Relaxed structures: Fddd Ag2SO4(001) on Pm-3m BaSnO3(100)

3 cells of Ag2SO4(001) on 5 of BaSnO3(100), with [100] along [011]; the film is strained by +1.0% and −4.3% in the plane and +1.8% along its normal. The learned potential PET-MAD placed the film on the substrate, for up to three pairs of terminations. DFT then relaxed up to 6 Å on each side of the interface, with the rest of the substrate held and the rest of the film rigid, and the same atoms of each slab alone.

The interface (36 Ag, 25 Ba, 147 O, 18 S and 25 Sn atoms), relaxed in r2SCAN+rVV10:
251
Lattice="4.1233 4.1233 0 -12.3698 8.2465 0 0 0 51.84" pbc="T T F"
O -2.065 2.06 6.646
O 2.059 2.06 6.646
O -6.188 6.183 6.646
O -2.065 6.183 6.646
O -6.188 10.307 6.646
Ba -4.122 4.122 6.77
Ba 0.001 4.122 6.77
Ba -12.368 8.245 6.77
Ba -8.245 8.245 6.77
Ba -4.122 8.245 6.77
Sn -2.063 2.059 8.685
O 0 2.06 8.706
Sn 2.061 2.059 8.685
O -2.061 4.122 8.706
O 2.062 4.122 8.706
O -8.246 6.183 8.706
Sn -6.186 6.183 8.685
O -4.123 6.183 8.706
Sn -2.063 6.183 8.685
O 0 6.183 8.706
O -10.308 8.245 8.706
O -6.184 8.245 8.706
O -2.061 8.245 8.706
O -8.247 10.306 8.706
Sn -6.186 10.306 8.685
O -2.063 2.062 10.755
O 2.061 2.062 10.755
Ba -4.126 4.12 10.784
Ba -0.003 4.12 10.784
Ba 4.121 4.12 10.784
O -6.186 6.185 10.755
O -2.063 6.185 10.755
Ba -8.249 8.244 10.784
Ba -4.126 8.244 10.784
O -6.186 10.309 10.755
Sn -2.062 2.062 12.819
O 0 2.062 12.819
Sn 2.062 2.062 12.819
O -6.185 4.123 12.819
O -2.062 4.123 12.819
O 2.062 4.123 12.819
O -8.247 6.185 12.819
Sn -6.185 6.185 12.819
O -4.123 6.185 12.819
Sn -2.062 6.185 12.819
O 0 6.185 12.819
O -10.308 8.246 12.819
O -6.185 8.246 12.819
O -8.246 10.308 12.819
Sn -6.185 10.308 12.819
Ba 0 0 14.88
O -2.062 2.062 14.88
O 2.062 2.062 14.88
Ba -4.123 4.123 14.88
Ba 0 4.123 14.88
O -6.185 6.185 14.88
O -2.062 6.185 14.88
Ba -8.246 8.246 14.88
Ba -4.123 8.246 14.88
O -6.185 10.308 14.88
Sn -2.062 2.062 16.942
O 0 2.062 16.942
Sn 2.062 2.062 16.942
O -6.185 4.123 16.942
O -2.062 4.123 16.942
O 2.062 4.123 16.942
O -8.247 6.185 16.942
Sn -6.185 6.185 16.942
O -4.123 6.185 16.942
Sn -2.062 6.185 16.942
O 0 6.185 16.942
O -10.308 8.246 16.942
O -6.185 8.246 16.942
O -8.246 10.308 16.942
Sn -6.185 10.308 16.942
Ba 0 0 19.004
O -2.062 2.062 19.004
O 2.062 2.062 19.004
Ba -4.123 4.123 19.004
Ba 0 4.123 19.004
O -6.185 6.185 19.004
O -2.062 6.185 19.004
Ba -8.246 8.246 19.004
Ba -4.123 8.246 19.004
O -6.185 10.308 19.004
O -6.183 4.128 21.029
O 2.047 4.122 21.015
O -8.251 10.293 21.038
Sn -2.065 2.058 21.054
O 0.002 2.054 21.07
Sn 2.061 2.066 21.059
O -2.057 4.13 21.104
O -8.25 6.192 21.072
Sn -6.188 6.181 21.065
O -4.124 6.191 21.085
Sn -2.059 6.197 21.068
O -0.002 6.198 21.057
O -6.169 8.234 21.073
O -10.326 8.253 21.07
Sn -6.19 10.304 21.055
O -2.051 1.986 23.095
O 2.13 2.173 23.137
Ba -0.005 4.119 23.143
Ba 4.1 4.123 23.114
Ba -4.11 4.15 23.143
O -2.078 6.265 23.141
Ba -8.264 8.241 23.13
O -6.224 10.296 23.089
O -6.222 6.075 23.151
Ba -4.113 8.242 23.165
O -10.367 8.216 24.866
O -6.182 8.268 24.894
O -0.035 2.079 25.036
O 0.038 6.185 24.964
Sn -2.063 2.059 25.117
O -2.101 4.121 25.145
Sn -6.215 10.311 25.112
O -4.069 6.198 25.202
Sn -1.989 6.206 25.189
Sn -6.201 6.259 25.181
Sn -10.355 10.229 25.17
O 2.129 4.088 25.36
O -6.137 4.175 25.414
O -8.292 6.257 25.359
O -8.267 10.152 25.429
Ag -4.039 4.561 26.871
O 1.596 1.695 27.302
O -5.982 6.372 27.305
O -1.624 6.102 27.372
O -10.853 7.485 27.446
O -5.679 8.78 27.542
O -3.391 2.592 27.724
Ag 2.496 3.973 27.658
O 0.102 4.407 27.657
Ag -8.028 9.635 27.798
Ag -8.572 6.577 27.909
Ag -1.129 2.563 28.021
Ag -2.549 8.281 27.983
S -0.34 5.735 28.107
S -10.908 8.737 28.216
S -5.704 7.515 28.29
O 0.155 0.625 28.909
O -4.429 7.215 28.942
O -6.841 7.489 29.226
O -9.788 8.791 29.164
O -0.603 5.82 29.531
O 1.421 3.337 30.324
O -6.4 4.497 30.346
O -7.626 10.263 30.298
O -0.982 3.025 30.396
O -3.992 4.507 30.371
O -5.223 10.098 30.412
S 0.251 3.17 31.228
S -5.197 4.515 31.228
S -6.464 10.201 31.226
Ag -2.929 2.182 31.255
Ag 3.449 4.1 31.264
Ag -2.207 5.538 31.279
Ag -4.276 7.79 31.325
Ag -7.445 6.912 31.418
Ag -9.577 9.387 31.382
O 0.425 1.949 32.07
O 0.107 4.359 32.11
O -5.254 5.74 32.083
O -10.593 7.304 32.071
O -1.071 7.436 32.112
O -6.551 9.005 32.116
O -2.441 2.66 33.645
O 2.993 3.715 33.643
O -2.505 5.089 33.643
O -8.002 6.463 33.643
O -3.815 8.158 33.645
O -9.313 9.533 33.645
Ag -0.184 1.575 34.506
S -2.474 3.875 34.5
Ag 0.739 4.797 34.509
Ag -4.759 6.172 34.509
Ag -1.558 7.073 34.506
Ag -10.256 7.546 34.509
Ag -7.056 8.447 34.506
S -3.848 9.373 34.5
S -9.346 10.747 34.5
O 1.815 2.507 35.361
O -3.683 3.882 35.361
O -1.265 3.87 35.361
O -6.762 5.244 35.361
O -5.057 9.38 35.361
O -8.137 10.742 35.361
O -0.578 1.123 36.858
O 1.126 5.257 36.861
O -4.372 6.631 36.861
O -1.953 6.621 36.858
O -9.87 8.006 36.861
O -7.451 7.995 36.858
Ag 1.425 2.043 37.712
Ag -4.073 3.418 37.712
Ag -0.877 4.328 37.713
S 2.336 5.249 37.719
Ag -6.375 5.702 37.713
S -3.161 6.623 37.719
S -8.659 7.998 37.719
Ag -5.447 8.915 37.712
Ag -7.749 11.2 37.713
O -1.818 2.336 38.579
O 2.368 4.034 38.574
O -3.129 5.409 38.574
O -8.627 6.783 38.574
O -3.193 7.834 38.579
O -8.69 9.209 38.579
O 0.931 1.653 40.063
O -0.379 4.722 40.065
O -5.877 6.097 40.065
O -0.443 7.151 40.063
O -5.941 8.525 40.063
O -7.251 11.594 40.065
S -0.412 5.937 40.92
S -5.91 7.311 40.92
S -11.408 8.686 40.92
Ag -1.33 2.793 40.999
Ag 1.876 3.589 40.995
Ag -3.622 4.963 40.995
Ag -9.119 6.338 40.995
Ag -2.704 8.29 40.999
Ag -8.202 9.665 40.999
O -0.253 0.437 41.776
O -1.628 5.935 41.776
O 0.801 5.941 41.777
O -7.125 7.309 41.776
O -4.697 7.316 41.777
O -10.194 8.69 41.777
O -0.956 3.224 43.418
O 1.497 3.153 43.413
O -4.001 4.527 43.413
O -6.453 4.598 43.418
O -5.376 10.025 43.413
O -7.828 10.096 43.418
Ag -2.926 2.178 44.179
Ag 3.456 4.202 44.177
Ag -2.041 5.576 44.177
Ag -7.539 6.95 44.177
Ag -4.3 7.675 44.179
Ag -9.798 9.05 44.179
S 0.272 3.186 44.284
S -5.226 4.56 44.284
S -6.6 10.058 44.284
O 0.258 1.96 45.115
O 0.291 4.406 45.121
O -5.207 5.78 45.121
O -10.704 7.154 45.121
O -1.116 7.458 45.115
O -6.614 8.832 45.115

The strained slab of Fddd Ag2SO4(001) alone (36 Ag, 72 O and 18 S atoms), relaxed in r2SCAN+rVV10:
126
Lattice="4.1233 4.1233 0 -12.3698 8.2465 0 0 0 32" pbc="T T F"
O -5.999 6.303 6.987
O -11.343 7.6 7.008
O 0.93 1.798 7.142
O -5.991 8.736 7.102
O -3.627 2.836 7.489
O -0.154 4.626 7.478
O -1.856 6.352 7.541
S -5.956 7.481 7.889
Ag -2.691 8.528 7.944
S -11.348 8.78 7.9
Ag -1.39 2.616 7.989
Ag 1.972 3.773 7.981
Ag -3.836 5.1 7.979
S -0.499 5.967 8.016
Ag -9.063 6.434 7.984
Ag -8.21 9.877 7.951
O -4.698 7.415 8.701
O -10.091 8.761 8.724
O -0.164 0.45 8.827
O -7.145 7.456 8.802
O -0.459 5.966 9.492
O -0.971 3.094 10.346
O 1.447 3.244 10.332
O -6.461 4.507 10.35
O -4.047 4.695 10.352
O -7.826 10.092 10.363
O -5.399 10.086 10.355
Ag -2.901 2.212 11.176
S 0.242 3.175 11.206
Ag 3.438 4.128 11.217
S -5.253 4.593 11.22
Ag -2.098 5.542 11.193
Ag -7.547 6.91 11.191
Ag -4.345 7.74 11.165
Ag -9.811 9.134 11.165
S -6.611 10.088 11.221
O 0.349 1.959 12.06
O 0.15 4.382 12.066
O -5.369 5.812 12.07
O -10.761 7.181 12.077
O -1.017 7.513 12.078
O -6.577 8.874 12.078
O -2.467 2.663 13.57
O 2.967 3.717 13.568
O -2.531 5.091 13.568
O -8.029 6.465 13.568
O -3.842 8.16 13.57
O -9.339 9.535 13.57
Ag -0.21 1.577 14.431
S -2.5 3.877 14.425
Ag 0.713 4.8 14.434
Ag -4.785 6.174 14.434
Ag -1.584 7.075 14.431
Ag -10.283 7.548 14.434
Ag -7.082 8.45 14.431
S -3.874 9.375 14.425
S -9.372 10.749 14.425
O 1.789 2.51 15.286
O -3.709 3.884 15.286
O -1.291 3.872 15.285
O -6.789 5.247 15.285
O -5.083 9.382 15.286
O -8.163 10.744 15.285
O -0.605 1.125 16.783
O 1.099 5.259 16.785
O -4.398 6.633 16.785
O -1.979 6.623 16.783
O -9.896 8.008 16.785
O -7.477 7.997 16.783
Ag 1.398 2.046 17.637
Ag -4.099 3.42 17.637
Ag -0.904 4.33 17.638
S 2.31 5.251 17.644
Ag -6.401 5.704 17.638
S -3.188 6.625 17.644
S -8.686 8 17.644
Ag -5.474 8.918 17.637
Ag -7.776 11.202 17.638
O -1.845 2.339 18.504
O 2.342 4.036 18.498
O -3.156 5.411 18.498
O -8.653 6.785 18.498
O -3.219 7.836 18.504
O -8.717 9.211 18.504
O 0.905 1.655 19.988
O -0.406 4.724 19.99
O -5.903 6.099 19.99
O -0.47 7.153 19.988
O -5.967 8.527 19.988
O -7.278 11.597 19.99
S -0.439 5.939 20.845
S -5.936 7.314 20.845
S -11.434 8.688 20.845
Ag -1.356 2.795 20.924
Ag 1.85 3.591 20.92
Ag -3.648 4.965 20.92
Ag -9.146 6.34 20.92
Ag -2.73 8.292 20.924
Ag -8.228 9.667 20.924
O -0.28 0.44 21.7
O -1.654 5.937 21.7
O 0.775 5.943 21.702
O -7.152 7.312 21.7
O -4.723 7.318 21.702
O -10.221 8.692 21.702
O -0.982 3.226 23.343
O 1.47 3.155 23.337
O -4.027 4.529 23.337
O -6.48 4.6 23.343
O -5.402 10.027 23.337
O -7.854 10.098 23.343
Ag -2.952 2.18 24.104
Ag 3.43 4.204 24.102
Ag -2.068 5.578 24.102
Ag -7.565 6.953 24.102
Ag -4.327 7.677 24.104
Ag -9.825 9.052 24.104
S 0.246 3.188 24.209
S -5.252 4.562 24.209
S -6.626 10.06 24.209
O 0.232 1.963 25.04
O 0.265 4.408 25.046
O -5.233 5.782 25.046
O -10.731 7.157 25.046
O -1.142 7.46 25.04
O -6.64 8.835 25.04

The interface (36 Ag, 25 Ba, 147 O, 18 S and 25 Sn atoms), relaxed in r2SCAN+rVV10:
251
Lattice="4.1233 4.1233 0 -12.3698 8.2465 0 0 0 53.76" pbc="T T F"
Sn -2.063 2.06 7.408
O -0.001 2.059 7.389
Sn 2.06 2.06 7.408
O -6.182 4.121 7.389
O -2.059 4.122 7.389
O 2.064 4.122 7.389
O -8.248 6.182 7.389
Sn -6.187 6.184 7.408
O -4.124 6.182 7.389
Sn -2.063 6.184 7.408
O -0.001 6.182 7.389
O -10.306 8.245 7.389
O -6.182 8.245 7.389
O -8.248 10.306 7.389
Sn -6.187 10.307 7.408
O -2.062 2.061 9.434
O 2.062 2.061 9.434
Ba -4.125 4.12 9.38
Ba -0.002 4.12 9.38
Ba 4.122 4.12 9.38
O -6.185 6.184 9.434
O -2.062 6.184 9.434
Ba -8.248 8.243 9.38
Ba -4.125 8.243 9.38
O -6.185 10.307 9.434
Sn -2.061 2.06 11.496
O 0.001 2.061 11.49
O -6.183 4.122 11.491
O -2.059 4.122 11.491
O 2.064 4.122 11.491
O -8.246 6.184 11.49
Sn -6.184 6.183 11.496
O -4.123 6.185 11.49
Sn -2.061 6.183 11.496
O 0.001 6.184 11.49
O -10.306 8.245 11.491
O -6.183 8.245 11.491
Sn -10.307 10.306 11.496
O -8.246 10.308 11.49
Sn -6.184 10.306 11.496
Ba 0 0 13.55
O -2.062 2.062 13.55
O 2.062 2.062 13.55
Ba -4.123 4.123 13.55
Ba 0 4.123 13.55
O -6.185 6.185 13.55
O -2.062 6.185 13.55
Ba -8.246 8.246 13.55
Ba -4.123 8.246 13.55
O -6.185 10.308 13.55
Sn -2.062 2.062 15.612
O 0 2.062 15.612
Sn 2.062 2.062 15.612
O -6.185 4.123 15.612
O -2.062 4.123 15.612
O 2.062 4.123 15.612
O -8.247 6.185 15.612
Sn -6.185 6.185 15.612
O -4.123 6.185 15.612
Sn -2.062 6.185 15.612
O 0 6.185 15.612
O -10.308 8.246 15.612
O -6.185 8.246 15.612
O -8.246 10.308 15.612
Sn -6.185 10.308 15.612
Ba 0 0 17.674
O -2.062 2.062 17.674
O 2.062 2.062 17.674
Ba -4.123 4.123 17.674
Ba 0 4.123 17.674
O -6.185 6.185 17.674
O -2.062 6.185 17.674
Ba -8.246 8.246 17.674
Ba -4.123 8.246 17.674
O -6.185 10.308 17.674
Sn -2.062 2.062 19.735
O 0 2.062 19.735
Sn 2.062 2.062 19.735
O -6.185 4.123 19.735
O -2.062 4.123 19.735
O 2.062 4.123 19.735
O -8.247 6.185 19.735
Sn -6.185 6.185 19.735
O -4.123 6.185 19.735
Sn -2.062 6.185 19.735
O 0 6.185 19.735
O -10.308 8.246 19.735
O -6.185 8.246 19.735
O -8.246 10.308 19.735
Sn -6.185 10.308 19.735
O -2.122 2.098 21.781
Ba -4.123 4.135 21.779
Ba 0 4.134 21.771
O -6.185 6.186 21.825
O -2.053 6.197 21.796
Ba -8.247 8.235 21.779
Ba -4.123 8.247 21.795
O -10.248 10.273 21.781
O -6.193 10.297 21.797
Ba -8.246 12.359 21.771
O 0 2.062 23.671
Sn -2.04 2.068 23.834
Sn 2.039 2.056 23.834
O 2.061 4.124 23.775
O -2.049 4.16 23.868
O -8.273 6.185 23.882
Sn -6.185 6.186 23.912
O -4.097 6.186 23.88
Sn -2.041 6.199 23.874
O 0.003 6.208 23.899
O -10.321 8.211 23.868
O -2.058 8.239 23.871
O -6.189 8.255 23.872
O -8.249 10.286 23.899
Sn -6.206 10.295 23.875
O -1.918 2.045 25.825
O 1.917 2.079 25.825
Ba -4.042 4.134 25.799
Ba 0.083 4.08 25.825
Ba 4.04 4.167 25.824
Ba -8.328 8.239 25.801
Ba -4.123 8.248 25.848
O -6.182 6.186 25.929
O -2.056 6.196 26.007
O -6.193 10.299 26.008
Ag -1.712 6.308 28.133
Ag -6.529 10.196 28.136
O -2.757 3.701 28.257
O -9.604 8.682 28.265
O 1.082 5.372 28.381
O -9.312 11.133 28.373
O -4.182 7.054 28.478
O -4.054 9.462 28.473
S -2.948 2.53 29.135
S -9.417 9.858 29.137
Ag -5.063 5.069 29.281
Ag -7.305 7.325 29.285
S -4.12 8.26 29.362
Ag -0.115 0.526 29.469
Ag 0.107 3.624 29.476
O -0.115 6.832 29.89
O -8.135 9.681 29.904
O -1.789 2.434 30.082
O -10.585 9.965 30.073
O -2.899 8.198 30.195
O -5.345 8.326 30.19
O -2.302 5.354 31.523
O -10.061 7.054 31.521
O -4.721 5.512 31.629
O -7.641 6.894 31.634
O 3.286 4.063 31.661
O 0.847 4.227 31.659
Ag -0.392 6.432 32.342
Ag -7.85 10.104 32.346
S -3.469 5.413 32.432
S -8.896 6.995 32.433
Ag -11.208 9.197 32.448
Ag -1.15 3.217 32.451
S 2.066 4.146 32.512
Ag -6.728 4.563 32.527
Ag -5.635 7.847 32.524
O -3.496 4.177 33.271
O -3.4 6.599 33.331
O -8.87 8.232 33.272
O -4.845 9.933 33.332
O 2.02 2.928 33.356
O 2.111 5.363 33.356
O -0.653 3.615 34.819
O -6.151 4.989 34.819
O -0.717 6.043 34.817
O -6.215 7.417 34.817
O -11.713 8.792 34.817
O -7.525 10.487 34.819
Ag -1.597 1.628 35.682
Ag 1.604 2.529 35.68
Ag -3.894 3.904 35.68
S -0.686 4.829 35.673
S -6.184 6.204 35.673
Ag -2.971 7.126 35.682
Ag -8.469 8.5 35.682
Ag -5.268 9.401 35.68
S -7.558 11.701 35.673
O -1.895 4.836 36.534
O 0.523 4.824 36.534
O -7.393 6.21 36.534
O -4.975 6.198 36.534
O -10.472 7.573 36.534
O -8.767 11.708 36.534
O -1.21 2.088 38.034
O 1.209 2.077 38.032
O -4.288 3.452 38.032
O -2.584 7.585 38.034
O -5.663 8.949 38.032
O -8.082 8.96 38.034
S 0.001 2.079 38.893
Ag -2.285 4.372 38.886
Ag 0.91 5.282 38.887
Ag -7.783 5.746 38.886
Ag -4.587 6.656 38.887
S -1.374 7.577 38.893
Ag -10.085 8.03 38.887
S -6.872 8.952 38.893
Ag -9.158 11.244 38.886
O 0.032 0.865 39.747
O -1.342 6.362 39.747
O -6.84 7.737 39.747
O -0.031 3.291 39.753
O -5.528 4.665 39.753
O -6.903 10.163 39.753
O -2.779 3.981 41.236
O 1.408 5.676 41.238
O -4.089 7.051 41.238
O -9.587 8.425 41.238
O -4.153 9.479 41.236
O -9.651 10.853 41.236
S -2.748 2.768 42.094
S -4.122 8.265 42.094
S -9.62 9.64 42.094
Ag -0.46 0.42 42.169
Ag 0.458 3.747 42.172
Ag -5.04 5.121 42.172
Ag -1.834 5.917 42.169
Ag -7.332 7.292 42.169
Ag -6.414 10.619 42.172
O -3.963 2.766 42.949
O -5.338 8.264 42.949
O -10.835 9.638 42.949
O -1.535 2.772 42.951
O -2.909 8.27 42.951
O -8.407 9.644 42.951
O 3.284 4.107 44.586
O 0.832 4.178 44.592
O -2.213 5.481 44.586
O -4.666 5.552 44.592
O -10.163 6.926 44.592
O -7.711 6.856 44.586
Ag -1.138 3.132 45.352
Ag -6.636 4.506 45.352
Ag -0.254 6.53 45.35
Ag -5.752 7.904 45.35
Ag -11.249 9.279 45.35
Ag -8.011 10.004 45.352
S 2.06 4.14 45.458
S -3.438 5.514 45.458
S -8.936 6.888 45.458
O 2.046 2.914 46.289
O -3.452 4.289 46.289
O 2.079 5.36 46.295
O -3.419 6.734 46.295
O -8.917 8.109 46.295
O -4.826 9.787 46.289
